Relaxed structures: In0.4375Ga0.5625As/In0.25Al0.75P on In0.25Ga0.75As(001)

Each layer is strained to the substrate's lattice, and an alloy is one quasirandom cell.

A superlattice of the two layers (Al17As24Ga14In17P24), relaxed in r2SCAN:
96
Lattice="8.1459 0 0 0 8.1459 0 0 0 33.824" pbc="T T T"
Ga 4.134 4.086 0.824
In 8.092 4.084 0.804
Ga 4.136 8.13 0.832
In 8.096 8.136 0.804
As 2.138 4.149 2.214
As 2.129 8.065 2.239
As 6.028 0.008 2.394
As 6.01 4.07 2.371
In 2.085 2.048 3.748
Ga 2.092 6.091 3.691
Ga 6.066 6.098 3.747
Ga 6.056 2.055 3.77
As 0.015 6.029 5.048
As 8.044 2.129 5.176
As 4.068 6.109 5.178
As 4.173 2.033 5.308
Ga 4.098 4.11 6.619
Ga 8.111 4.119 6.598
Ga 4.107 8.105 6.625
In 8.114 8.112 6.624
As 2.04 4.078 7.946
As 2.146 0.003 8.039
As 6.093 4.18 8.056
As 6.001 8.041 8.151
In 2.108 2.065 9.604
In 6.054 2.06 9.606
In 2.096 6.088 9.601
Ga 6.052 6.088 9.601
As 8.043 6.107 10.984
As 0.01 2.036 11.107
As 4.18 6.093 11.194
As 4.08 2.044 11.318
Ga 4.108 4.107 12.649
In 8.112 4.114 12.638
In 8.115 8.102 12.638
Ga 4.111 8.104 12.656
As 2.141 4.186 14.075
As 2.132 8.026 14.097
As 6.004 4.077 14.173
As 6.02 8.141 14.197
In 2.092 2.046 15.556
Ga 6.047 2.051 15.566
Ga 2.1 6.092 15.591
Ga 6.057 6.094 15.573
As 8.134 6.009 16.892
As 8.04 2.136 16.956
As 4.176 2.032 17.127
As 4.098 6.109 17.063
Al 8.092 4.086 18.419
In 8.087 8.129 18.408
Al 4.118 4.082 18.467
Al 4.126 8.133 18.478
P 2.021 4.072 19.627
P 2.119 0.001 19.713
P 6.116 4.083 19.834
P 6.023 8.14 19.921
In 2.043 2.056 21.173
Al 6.097 2.051 21.189
In 2.044 6.09 21.17
Al 6.098 6.097 21.175
P 4.167 2.046 22.595
P 8.047 2.037 22.577
P 4.181 6.099 22.568
P 8.034 6.109 22.55
Al 4.114 4.088 23.844
Al 8.095 4.089 23.84
Al 4.117 8.129 23.85
Al 8.098 8.13 23.844
P 2.039 4.171 25.038
P 2.032 8.048 25.065
P 6.111 -0.001 25.199
P 6.096 4.073 25.174
Al 2.045 6.093 26.449
In 2.049 2.05 26.461
Al 6.098 2.053 26.469
Al 6.099 6.093 26.466
P 8.134 6.011 27.726
P 8.035 2.134 27.815
P 4.083 6.108 27.779
P 4.183 2.036 27.867
Al 4.111 4.088 29.108
Al 8.094 4.092 29.148
Al 4.117 8.129 29.112
In 8.086 8.125 29.159
P 2.051 4.074 30.315
P 2.153 0.001 30.403
P 6.075 4.088 30.513
P 5.972 8.136 30.602
In 2.1 2.059 31.859
Al 6.051 2.054 31.859
In 2.104 6.089 31.857
Al 6.056 6.095 31.856
P 8.045 2.037 33.137
P 8.042 6.11 33.121
P 4.196 6.097 33.338
P 4.181 2.049 33.354
